Relaxed crystal structures

Ag2CdGeSe4 (I-4), relaxed in r2SCAN:
{"group": "I-4", "cell": {"a": 6.061, "c": 11.532}, "sites": [["Ag", "2a", 0, 0, 0], ["Ag", "2c", 0, 0.5, 0.25], ["Cd", "2b", 0, 0, 0.5], ["Ge", "2d", 0, 0.5, 0.75], ["Se", "8g", 0.2307, 0.2725, 0.633]]}

Ag3GeO4 (C2), relaxed in r2SCAN:
{"group": "C2", "cell": {"a": 10.593, "b": 4.862, "c": 4.882, "beta": 111.81}, "sites": [["Ag", "2a", 0, 0, 0], ["Ag", "4c", 0.2498, 0.0537, 0.7823], ["Ge", "2b", 0, 0.4812, 0.5], ["O", "4c", 0.0986, 0.6919, 0.7926], ["O", "4c", 0.1074, 0.2722, 0.3838]]}
